Relaxed structures from a DFT study of Ti on C's site at the coherent twin boundary on (111) in C (Fd-3m)

They can include metastable forms and reference structures, such as a clean host or a free molecule. Learned potentials proposed many of the starting structures, and made any amorphous part.

A guest at one site (C431Ti), relaxed in r2SCAN:
432
Lattice="7.5515 -4.3599 0 0 8.7197 0 0 0 37.0507" pbc="T T T"
C 6.292 -2.179 1.491
C 0.001 0.001 1.488
C 2.517 0 1.493
C 5.033 0.001 1.488
C 7.55 0 1.491
C 1.258 2.18 1.493
C 3.775 2.18 1.493
C 6.293 2.18 1.491
C 2.517 4.358 1.488
C 5.035 4.36 1.491
C 1.258 6.539 1.491
C 3.775 6.539 1.491
C 5.034 -2.907 2.005
C 1.258 -0.727 2.004
C 3.776 -0.727 2.004
C 6.289 -0.724 2.001
C 0 1.453 2.004
C 2.517 1.453 2.008
C 5.034 1.453 2.004
C 1.258 3.633 2.004
C 3.776 3.633 2.004
C 6.297 3.635 2.001
C 0 5.813 2.005
C 2.517 5.809 2.001
C 5.034 -2.907 3.545
C 7.549 -2.905 3.542
C 3.775 -0.73 3.542
C 6.286 -0.723 3.536
C 5.036 1.455 3.542
C 1.256 3.634 3.542
C 3.778 3.634 3.542
C 6.299 3.637 3.536
C 0 5.813 3.545
C 2.517 5.806 3.536
C 1.259 7.99 3.542
C 2.517 1.453 3.55
C 7.538 -1.446 4.043
C 5.047 2.914 4.043
C 2.517 7.251 4.043
C 6.294 -3.631 4.058
C 5.032 -1.453 4.058
C 1.257 0.726 4.061
C 3.777 0.726 4.061
C 6.291 0.728 4.058
C 2.517 2.908 4.061
C 1.258 5.084 4.058
C 3.776 5.084 4.058
C 0.002 7.267 4.058
C 6.293 -3.629 5.602
C 5.03 -1.455 5.602
C 7.53 -1.441 5.568
C 1.252 0.723 5.602
C 3.782 0.723 5.602
C 6.292 0.73 5.602
C 2.517 2.914 5.602
C 5.055 2.918 5.568
C 1.255 5.084 5.602
C 3.779 5.084 5.602
C 2.517 7.242 5.568
C 0.003 7.265 5.602
C 6.283 -2.176 6.114
C 2.517 -0.043 6.089
C 5.035 -0.001 6.121
C 7.543 0.006 6.114
C 1.221 2.201 6.089
C 3.813 2.201 6.089
C 6.302 2.183 6.114
C 2.517 4.361 6.121
C 5.042 4.366 6.114
C 7.55 4.359 6.121
C 1.257 6.53 6.114
C 3.777 6.53 6.114
C 2.517 -0.256 7.569
C 1.036 2.308 7.569
C 3.998 2.308 7.569
C 6.256 -2.175 7.671
C -0.001 0 7.666
C 5.034 0 7.666
C 7.529 0.029 7.671
C 6.329 2.185 7.671
C 2.517 4.36 7.666
C 5.057 4.389 7.671
C 1.245 6.506 7.671
C 3.789 6.506 7.671
C 5.034 -2.907 8.188
C 7.506 -2.888 8.179
C 3.782 -0.776 8.179
C 6.283 -0.721 8.19
C 5.08 1.472 8.179
C 6.303 3.639 8.19
C 1.219 3.663 8.179
C 3.815 3.663 8.179
C 0 5.813 8.188
C 2.517 5.802 8.19
C 1.252 7.944 8.179
Ti 2.517 1.453 8.27
C 5.034 -2.907 9.767
C 7.547 -2.901 9.773
C 3.773 -0.733 9.773
C 6.29 -0.725 9.765
C 5.038 1.459 9.773
C 1.251 3.634 9.773
C 3.782 3.634 9.773
C 6.296 3.635 9.765
C 0 5.813 9.767
C 2.517 5.81 9.765
C 1.261 7.987 9.773
C 2.517 1.453 10.088
C 6.29 -2.177 10.289
C 0 0 10.282
C 5.034 0 10.282
C 7.548 0.001 10.289
C 6.295 2.182 10.289
C 2.517 4.36 10.282
C 5.037 4.361 10.289
C 1.259 6.536 10.289
C 3.775 6.536 10.289
C 2.517 -0.022 10.351
C 1.239 2.191 10.351
C 3.794 2.191 10.351
C 6.289 -2.178 11.837
C 0 0 11.833
C 5.034 0 11.833
C 7.548 0.001 11.837
C 6.296 2.182 11.837
C 2.517 4.36 11.833
C 5.038 4.361 11.837
C 1.259 6.536 11.837
C 3.775 6.536 11.837
C 2.517 -0.03 11.875
C 1.232 2.195 11.875
C 3.802 2.195 11.875
C 6.293 -3.632 12.348
C 5.032 -1.454 12.348
C 6.292 0.728 12.348
C 1.257 5.085 12.348
C 3.777 5.085 12.348
C 0.001 7.266 12.348
C 7.538 -1.446 12.372
C 1.252 0.723 12.365
C 3.781 0.723 12.365
C 2.517 2.913 12.365
C 5.047 2.914 12.372
C 2.517 7.252 12.372
C 6.293 -3.632 13.893
C 5.033 -1.453 13.893
C 7.543 -1.449 13.904
C 1.255 0.725 13.899
C 3.778 0.725 13.899
C 6.292 0.727 13.893
C 2.517 2.91 13.899
C 5.042 2.911 13.904
C 1.258 5.085 13.893
C 3.776 5.085 13.893
C 0.001 7.267 13.893
C 2.517 7.257 13.904
C 5.034 -2.907 14.405
C 7.549 -2.906 14.411
C 3.776 -0.729 14.411
C 6.289 -0.725 14.412
C 2.517 1.453 14.408
C 5.037 1.454 14.411
C 1.256 3.635 14.411
C 3.778 3.635 14.411
C 6.296 3.635 14.412
C 0 5.813 14.405
C 2.517 5.809 14.412
C 1.258 7.99 14.411
C 5.034 -2.907 15.947
C 7.55 -2.906 15.949
C 3.776 -0.728 15.949
C 6.29 -0.725 15.949
C 2.517 1.453 15.947
C 5.035 1.453 15.949
C 1.258 3.634 15.949
C 3.776 3.634 15.949
C 6.295 3.635 15.949
C 0 5.813 15.947
C 2.517 5.81 15.949
C 1.258 7.992 15.949
C 6.292 -2.18 16.461
C 0 0 16.463
C 2.517 -0.001 16.46
C 5.033 0 16.463
C 7.55 0 16.461
C 1.258 2.18 16.46
C 3.776 2.18 16.46
C 6.294 2.18 16.461
C 2.517 4.359 16.463
C 5.035 4.36 16.461
C 1.258 6.539 16.461
C 3.775 6.539 16.461
C 3.776 -2.18 18
C 6.292 -2.18 18
C 0 0 18
C 2.517 0 17.999
C 5.034 0 18
C 1.258 2.18 17.999
C 3.776 2.18 17.999
C 6.293 2.18 18
C -0.001 4.36 18
C 2.517 4.359 18
C 5.034 4.36 18
C 1.258 6.539 18
C 6.293 -3.633 18.513
C 2.517 -1.454 18.512
C 5.034 -1.453 18.513
C 1.258 0.727 18.513
C 3.775 0.727 18.513
C 6.293 0.727 18.513
C -0.001 2.907 18.512
C 2.517 2.906 18.513
C 5.034 2.907 18.512
C 1.258 5.086 18.513
C 3.776 5.086 18.513
C 0 7.266 18.513
C 6.293 -3.633 20.051
C 2.517 -1.453 20.051
C 5.034 -1.453 20.051
C 1.258 0.727 20.051
C 3.775 0.727 20.051
C 6.293 0.727 20.051
C 0 2.907 20.051
C 2.517 2.906 20.051
C 5.034 2.907 20.051
C 1.258 5.086 20.051
C 3.776 5.086 20.051
C 0 7.266 20.051
C 5.034 -2.907 20.564
C 1.258 -0.727 20.564
C 3.775 -0.727 20.564
C 6.293 -0.727 20.564
C 0 1.453 20.564
C 2.517 1.453 20.564
C 5.034 1.453 20.564
C 1.258 3.633 20.564
C 3.775 3.633 20.564
C 6.293 3.633 20.564
C 0 5.813 20.564
C 2.517 5.813 20.564
C 5.034 -2.907 22.102
C 1.258 -0.727 22.102
C 3.775 -0.727 22.102
C 6.293 -0.727 22.102
C 0 1.453 22.102
C 2.517 1.453 22.102
C 5.034 1.453 22.102
C 1.258 3.633 22.102
C 3.775 3.633 22.102
C 6.293 3.633 22.102
C 0 5.813 22.102
C 2.517 5.813 22.102
C 3.775 -2.18 22.615
C 6.293 -2.18 22.615
C 0 0 22.615
C 2.517 0 22.615
C 5.034 0 22.615
C 1.258 2.18 22.615
C 3.775 2.18 22.615
C 6.293 2.18 22.615
C 0 4.36 22.615
C 2.517 4.36 22.615
C 5.034 4.36 22.615
C 1.258 6.54 22.615
C 3.775 -2.18 24.154
C 6.293 -2.18 24.154
C 0 0 24.154
C 2.517 0 24.154
C 5.034 0 24.154
C 1.258 2.18 24.154
C 3.775 2.18 24.154
C 6.293 2.18 24.154
C 0 4.36 24.154
C 2.517 4.36 24.154
C 5.034 4.36 24.154
C 1.258 6.54 24.154
C 6.293 -3.633 24.666
C 2.517 -1.453 24.666
C 5.034 -1.453 24.666
C 1.258 0.727 24.666
C 3.775 0.727 24.666
C 6.293 0.727 24.666
C 0 2.906 24.666
C 2.517 2.906 24.666
C 5.034 2.906 24.666
C 1.258 5.086 24.666
C 3.775 5.086 24.666
C 0 7.266 24.666
C 6.293 -3.633 26.204
C 2.517 -1.453 26.204
C 5.034 -1.453 26.204
C 1.258 0.727 26.204
C 3.775 0.727 26.204
C 6.293 0.727 26.204
C 0 2.906 26.204
C 2.517 2.906 26.204
C 5.034 2.906 26.204
C 1.258 5.086 26.204
C 3.775 5.086 26.204
C 0 7.266 26.204
C 5.034 -2.907 26.72
C 1.258 -0.727 26.72
C 3.775 -0.727 26.72
C 6.293 -0.727 26.72
C 0 1.453 26.72
C 2.517 1.453 26.72
C 5.034 1.453 26.72
C 1.258 3.633 26.72
C 3.775 3.633 26.72
C 6.293 3.633 26.72
C 0 5.813 26.72
C 2.517 5.813 26.72
C 5.034 -2.907 28.283
C 1.258 -0.727 28.283
C 3.775 -0.727 28.283
C 6.293 -0.727 28.283
C 0 1.453 28.283
C 2.517 1.453 28.283
C 5.034 1.453 28.283
C 1.258 3.633 28.283
C 3.775 3.633 28.283
C 6.293 3.633 28.283
C 0 5.813 28.283
C 2.517 5.813 28.283
C 6.293 -3.633 28.799
C 2.517 -1.453 28.799
C 5.034 -1.453 28.799
C 1.258 0.727 28.799
C 3.775 0.727 28.799
C 6.293 0.727 28.799
C 0 2.906 28.799
C 2.517 2.906 28.799
C 5.034 2.906 28.799
C 1.258 5.086 28.799
C 3.775 5.086 28.799
C 0 7.266 28.799
C 6.293 -3.633 30.336
C 2.517 -1.453 30.336
C 5.034 -1.453 30.336
C 1.258 0.727 30.336
C 3.775 0.727 30.336
C 6.293 0.727 30.336
C 0 2.906 30.336
C 2.517 2.906 30.336
C 5.034 2.906 30.336
C 1.258 5.086 30.336
C 3.775 5.086 30.336
C 0 7.266 30.336
C 3.775 -2.18 30.849
C 6.293 -2.18 30.849
C 0 0 30.849
C 2.517 0 30.849
C 5.034 0 30.849
C 1.258 2.18 30.849
C 3.775 2.18 30.849
C 6.293 2.18 30.849
C 0 4.36 30.849
C 2.517 4.36 30.849
C 5.034 4.36 30.849
C 1.258 6.54 30.849
C 3.775 -2.18 32.388
C 6.293 -2.18 32.388
C 0 0 32.388
C 2.517 0 32.387
C 5.034 0 32.388
C 1.258 2.18 32.387
C 3.775 2.18 32.387
C 6.293 2.18 32.388
C 0 4.36 32.388
C 2.517 4.36 32.388
C 5.034 4.36 32.388
C 1.258 6.54 32.388
C 5.034 -2.907 32.9
C 1.258 -0.727 32.9
C 3.775 -0.727 32.9
C 6.293 -0.727 32.9
C 0 1.453 32.9
C 2.517 1.453 32.9
C 5.034 1.453 32.9
C 1.258 3.633 32.9
C 3.775 3.633 32.9
C 6.293 3.633 32.9
C 0 5.813 32.9
C 2.517 5.813 32.9
C 5.034 -2.907 34.439
C 1.258 -0.727 34.439
C 3.775 -0.727 34.439
C 6.293 -0.727 34.439
C 0 1.453 34.439
C 2.517 1.453 34.438
C 5.034 1.453 34.439
C 1.258 3.633 34.439
C 3.775 3.633 34.439
C 6.293 3.633 34.439
C 0 5.813 34.439
C 2.517 5.813 34.439
C 6.293 -3.633 34.951
C 2.517 -1.453 34.952
C 5.034 -1.453 34.951
C 1.259 0.727 34.951
C 3.775 0.727 34.951
C 6.293 0.727 34.951
C 0 2.906 34.952
C 2.517 2.906 34.951
C 5.034 2.906 34.952
C 1.258 5.086 34.951
C 3.776 5.086 34.951
C 0 7.266 34.951
C 6.293 -3.633 36.49
C 2.517 -1.453 36.491
C 5.034 -1.453 36.49
C 1.259 0.727 36.49
C 3.775 0.727 36.49
C 6.292 0.727 36.49
C 0 2.906 36.491
C 2.517 2.906 36.49
C 5.034 2.906 36.491
C 1.258 5.086 36.49
C 3.776 5.086 36.49
C 0 7.266 36.49
C 3.776 -2.18 37.003
C 6.292 -2.18 37.003
C 0.001 0 37.002
C 2.517 0 37.004
C 5.033 0 37.002
C 1.259 2.18 37.004
C 3.775 2.18 37.004
C 6.293 2.18 37.003
C 0 4.36 37.003
C 2.517 4.359 37.002
C 5.034 4.36 37.003
C 1.258 6.539 37.003

A guest at one site (C431Ti), relaxed in r2SCAN:
432
Lattice="7.5515 -4.3599 0 0 8.7197 0 0 0 37.0507" pbc="T T T"
C 3.774 -2.179 1.493
C 6.292 -2.179 1.495
C 0 0 1.498
C 2.519 0.001 1.495
C 5.034 0 1.498
C 1.26 2.181 1.495
C 3.778 2.181 1.493
C 6.293 2.178 1.495
C 0 4.357 1.493
C 2.517 4.36 1.498
C 5.033 4.36 1.495
C 1.259 6.538 1.495
C 5.029 -2.903 2.004
C 1.261 -0.728 2.008
C 3.776 -0.726 2.01
C 6.293 -0.727 2.01
C 0 1.456 2.008
C 2.523 1.456 2.004
C 5.035 1.453 2.01
C 1.259 3.633 2.01
C 3.776 3.634 2.01
C 6.291 3.632 2.008
C 0 5.807 2.004
C 2.517 5.813 2.01
C 5.026 -2.902 3.538
C 1.263 -0.729 3.547
C 0 1.458 3.547
C 2.525 1.458 3.538
C 6.289 3.631 3.547
C 0 5.804 3.538
C 3.776 -0.726 3.553
C 6.292 -0.726 3.553
C 5.035 1.453 3.553
C 1.259 3.633 3.553
C 3.775 3.634 3.553
C 2.517 5.812 3.553
C 6.274 -3.622 4.044
C 1.278 0.738 4.044
C 0 7.244 4.044
C 2.52 -1.455 4.068
C 5.033 -1.453 4.065
C 3.777 0.727 4.065
C 6.293 0.725 4.065
C 0 2.909 4.068
C 2.518 2.907 4.065
C 5.032 2.905 4.068
C 1.259 5.085 4.065
C 3.775 5.087 4.065
C 6.284 -3.628 5.577
C 2.522 -1.456 5.615
C 5.036 -1.453 5.612
C 1.268 0.732 5.577
C 3.775 0.725 5.612
C 6.292 0.728 5.612
C 0 2.913 5.615
C 2.515 2.907 5.612
C 5.029 2.904 5.615
C 1.26 5.088 5.612
C 3.776 5.085 5.612
C 0 7.256 5.577
C 0 0 5.908
C 3.783 -2.184 6.131
C 6.295 -2.171 6.128
C 2.523 -0.006 6.128
C 5.034 0 6.126
C 1.256 2.188 6.128
C 3.769 2.176 6.131
C 6.284 2.178 6.128
C 0 4.368 6.131
C 2.517 4.36 6.126
C 5.028 4.354 6.128
C 1.267 6.538 6.128
C 3.789 -2.188 7.679
C 6.281 -2.122 7.688
C 2.574 -0.018 7.688
C 5.034 0 7.674
C 6.249 2.14 7.688
C 1.271 2.238 7.688
C 3.762 2.172 7.679
C 4.978 4.341 7.688
C 0 4.376 7.679
C 2.517 4.36 7.674
C 1.303 6.5 7.688
Ti 0 0 7.799
C 5.037 -2.908 8.208
C 3.822 -0.731 8.194
C 6.273 -0.685 8.194
C 5.008 1.415 8.194
C 2.515 1.452 8.208
C 3.73 3.629 8.194
C 1.278 3.675 8.194
C 0 5.816 8.208
C 2.544 5.775 8.194
C 1.53 -0.883 8.304
C 0 1.766 8.304
C 6.022 3.477 8.304
C 5.037 -2.908 9.777
C 1.318 -0.761 9.788
C 3.792 -0.728 9.773
C 6.286 -0.712 9.773
C 5.025 1.44 9.773
C 0 1.522 9.788
C 2.515 1.452 9.777
C 1.266 3.648 9.773
C 3.76 3.632 9.773
C 6.234 3.599 9.788
C 0 5.816 9.777
C 2.527 5.8 9.773
C 3.78 -2.182 10.29
C 6.285 -2.163 10.307
C 0 0 10.259
C 2.536 -0.001 10.307
C 5.034 0 10.297
C 1.267 2.197 10.307
C 3.772 2.178 10.29
C 6.282 2.164 10.307
C 0 4.364 10.29
C 2.517 4.36 10.297
C 5.015 4.359 10.307
C 1.269 6.524 10.307
C 3.776 -2.18 11.834
C 6.288 -2.174 11.839
C 0 0 11.816
C 2.525 0.001 11.839
C 5.034 0 11.838
C 1.264 2.186 11.839
C 3.775 2.18 11.834
C 6.29 2.173 11.839
C 0 4.36 11.834
C 2.517 4.36 11.838
C 5.027 4.361 11.839
C 1.262 6.532 11.839
C 6.292 -3.632 12.34
C 2.519 -1.454 12.349
C 1.26 0.728 12.34
C 0 2.909 12.349
C 5.032 2.905 12.349
C 0 7.265 12.34
C 5.032 -1.452 12.352
C 3.778 0.728 12.352
C 6.293 0.724 12.352
C 2.52 2.908 12.352
C 1.259 5.084 12.352
C 3.773 5.088 12.352
C 6.294 -3.634 13.884
C 2.518 -1.454 13.888
C 5.033 -1.453 13.89
C 1.258 0.726 13.884
C 3.777 0.727 13.89
C 6.293 0.725 13.89
C 0 2.907 13.888
C 2.519 2.907 13.89
C 5.034 2.906 13.888
C 1.259 5.085 13.89
C 3.775 5.087 13.89
C 0 7.268 13.884
C 5.035 -2.907 14.4
C 1.258 -0.726 14.398
C 3.776 -0.726 14.403
C 6.293 -0.727 14.403
C 0 1.453 14.398
C 2.517 1.453 14.4
C 5.035 1.453 14.403
C 1.259 3.633 14.403
C 3.776 3.634 14.403
C 6.293 3.633 14.398
C 0 5.813 14.4
C 2.517 5.813 14.403
C 5.035 -2.907 15.94
C 1.258 -0.726 15.939
C 3.776 -0.726 15.941
C 6.293 -0.727 15.941
C 0 1.453 15.939
C 2.517 1.453 15.94
C 5.035 1.453 15.941
C 1.259 3.633 15.941
C 3.776 3.633 15.941
C 6.293 3.633 15.939
C 0 5.814 15.94
C 2.517 5.813 15.941
C 3.776 -2.18 16.454
C 6.293 -2.18 16.453
C 0 0 16.453
C 2.517 0 16.453
C 5.034 0 16.454
C 1.259 2.18 16.453
C 3.776 2.18 16.454
C 6.293 2.18 16.453
C 0 4.36 16.454
C 2.517 4.36 16.454
C 5.035 4.36 16.453
C 1.259 6.54 16.453
C 3.776 -2.18 17.993
C 6.293 -2.18 17.993
C 0 0 17.993
C 2.517 0 17.993
C 5.034 0 17.993
C 1.259 2.18 17.993
C 3.776 2.18 17.993
C 6.293 2.18 17.993
C 0 4.36 17.993
C 2.517 4.36 17.993
C 5.035 4.36 17.993
C 1.259 6.54 17.993
C 6.293 -3.633 18.506
C 2.517 -1.453 18.506
C 5.035 -1.453 18.506
C 1.259 0.727 18.506
C 3.776 0.727 18.506
C 6.293 0.727 18.506
C 0 2.907 18.506
C 2.517 2.907 18.506
C 5.035 2.907 18.506
C 1.259 5.087 18.506
C 3.776 5.086 18.506
C 0 7.267 18.506
C 6.293 -3.633 20.045
C 2.517 -1.453 20.045
C 5.035 -1.453 20.045
C 1.259 0.727 20.045
C 3.776 0.727 20.045
C 6.293 0.727 20.045
C 0 2.907 20.045
C 2.517 2.907 20.045
C 5.034 2.907 20.045
C 1.259 5.087 20.045
C 3.776 5.086 20.045
C 0 7.267 20.045
C 5.035 -2.907 20.558
C 1.259 -0.727 20.558
C 3.776 -0.727 20.558
C 6.293 -0.727 20.558
C 0 1.453 20.558
C 2.517 1.453 20.558
C 5.034 1.453 20.558
C 1.259 3.633 20.558
C 3.776 3.633 20.558
C 6.293 3.633 20.558
C 0 5.813 20.558
C 2.517 5.813 20.558
C 5.035 -2.907 22.098
C 1.259 -0.727 22.098
C 3.776 -0.727 22.098
C 6.293 -0.727 22.098
C 0 1.453 22.098
C 2.517 1.453 22.098
C 5.034 1.453 22.098
C 1.259 3.633 22.098
C 3.776 3.633 22.098
C 6.293 3.633 22.098
C 0 5.813 22.098
C 2.517 5.813 22.098
C 3.776 -2.18 22.611
C 6.293 -2.18 22.611
C 0 0 22.611
C 2.517 0 22.611
C 5.034 0 22.611
C 1.259 2.18 22.611
C 3.776 2.18 22.611
C 6.293 2.18 22.611
C 0 4.36 22.611
C 2.517 4.36 22.611
C 5.034 4.36 22.611
C 1.259 6.54 22.611
C 3.776 -2.18 24.15
C 6.293 -2.18 24.15
C 0 0 24.15
C 2.517 0 24.15
C 5.034 0 24.15
C 1.259 2.18 24.15
C 3.776 2.18 24.15
C 6.293 2.18 24.15
C 0 4.36 24.15
C 2.517 4.36 24.15
C 5.034 4.36 24.15
C 1.259 6.54 24.15
C 6.293 -3.633 24.663
C 2.517 -1.453 24.663
C 5.034 -1.453 24.663
C 1.259 0.727 24.663
C 3.776 0.727 24.663
C 6.293 0.727 24.663
C 0 2.907 24.663
C 2.517 2.907 24.663
C 5.034 2.907 24.663
C 1.259 5.087 24.663
C 3.776 5.087 24.663
C 0 7.266 24.663
C 6.293 -3.633 26.201
C 2.517 -1.453 26.201
C 5.034 -1.453 26.201
C 1.259 0.727 26.201
C 3.776 0.727 26.201
C 6.293 0.727 26.201
C 0 2.907 26.201
C 2.517 2.907 26.201
C 5.034 2.907 26.201
C 1.259 5.087 26.201
C 3.776 5.087 26.201
C 0 7.266 26.201
C 5.034 -2.907 26.718
C 1.259 -0.727 26.718
C 3.776 -0.727 26.718
C 6.293 -0.727 26.718
C 0 1.453 26.718
C 2.517 1.453 26.718
C 5.034 1.453 26.718
C 1.259 3.633 26.718
C 3.776 3.633 26.718
C 6.293 3.633 26.718
C 0 5.813 26.718
C 2.517 5.813 26.718
C 5.034 -2.907 28.281
C 1.259 -0.727 28.281
C 3.776 -0.727 28.281
C 6.293 -0.727 28.281
C 0 1.453 28.281
C 2.517 1.453 28.281
C 5.034 1.453 28.281
C 1.259 3.633 28.281
C 3.776 3.633 28.281
C 6.293 3.633 28.281
C 0 5.813 28.281
C 2.517 5.813 28.281
C 6.293 -3.633 28.798
C 2.517 -1.453 28.798
C 5.034 -1.453 28.798
C 1.259 0.727 28.798
C 3.776 0.727 28.798
C 6.293 0.727 28.798
C 0 2.907 28.798
C 2.517 2.907 28.798
C 5.034 2.907 28.798
C 1.259 5.087 28.798
C 3.776 5.087 28.798
C 0 7.266 28.798
C 6.293 -3.633 30.336
C 2.517 -1.453 30.336
C 5.034 -1.453 30.336
C 1.259 0.727 30.336
C 3.776 0.727 30.336
C 6.293 0.727 30.336
C 0 2.907 30.336
C 2.517 2.907 30.336
C 5.034 2.907 30.336
C 1.259 5.087 30.336
C 3.776 5.087 30.336
C 0 7.266 30.336
C 3.776 -2.18 30.849
C 6.293 -2.18 30.849
C 0 0 30.849
C 2.517 0 30.849
C 5.034 0 30.849
C 1.259 2.18 30.849
C 3.776 2.18 30.849
C 6.293 2.18 30.849
C 0 4.36 30.849
C 2.517 4.36 30.849
C 5.034 4.36 30.849
C 1.259 6.54 30.849
C 3.776 -2.18 32.389
C 6.293 -2.18 32.389
C 0 0 32.388
C 2.517 0 32.389
C 5.034 0 32.388
C 1.259 2.18 32.389
C 3.776 2.18 32.389
C 6.293 2.18 32.389
C 0 4.36 32.389
C 2.517 4.36 32.388
C 5.034 4.36 32.389
C 1.259 6.54 32.389
C 5.034 -2.907 32.902
C 1.259 -0.727 32.902
C 3.776 -0.727 32.902
C 6.293 -0.727 32.902
C 0 1.453 32.902
C 2.517 1.453 32.902
C 5.035 1.453 32.902
C 1.259 3.633 32.902
C 3.776 3.633 32.902
C 6.293 3.633 32.902
C 0 5.813 32.902
C 2.517 5.813 32.902
C 5.034 -2.907 34.441
C 1.259 -0.727 34.441
C 3.776 -0.727 34.441
C 6.293 -0.727 34.441
C 0 1.453 34.441
C 2.517 1.453 34.441
C 5.035 1.453 34.441
C 1.259 3.633 34.441
C 3.776 3.633 34.441
C 6.293 3.633 34.441
C 0 5.813 34.441
C 2.517 5.813 34.441
C 6.293 -3.633 34.954
C 2.517 -1.453 34.954
C 5.034 -1.453 34.954
C 1.259 0.727 34.954
C 3.776 0.727 34.954
C 6.293 0.726 34.954
C 0 2.906 34.954
C 2.517 2.907 34.954
C 5.035 2.907 34.954
C 1.259 5.086 34.954
C 3.776 5.087 34.954
C 0 7.266 34.954
C 6.293 -3.633 36.494
C 2.517 -1.453 36.493
C 5.034 -1.453 36.494
C 1.259 0.727 36.494
C 3.776 0.727 36.494
C 6.293 0.726 36.494
C 0 2.906 36.493
C 2.518 2.907 36.494
C 5.035 2.907 36.493
C 1.259 5.086 36.494
C 3.775 5.087 36.494
C 0 7.266 36.494
C 3.774 -2.179 37.006
C 6.293 -2.179 37.006
C 0 0 37.008
C 2.518 0 37.006
C 5.034 0 37.007
C 1.259 2.18 37.006
C 3.777 2.181 37.006
C 6.293 2.179 37.006
C 0 4.358 37.006
C 2.517 4.36 37.007
C 5.034 4.36 37.006
C 1.259 6.539 37.006
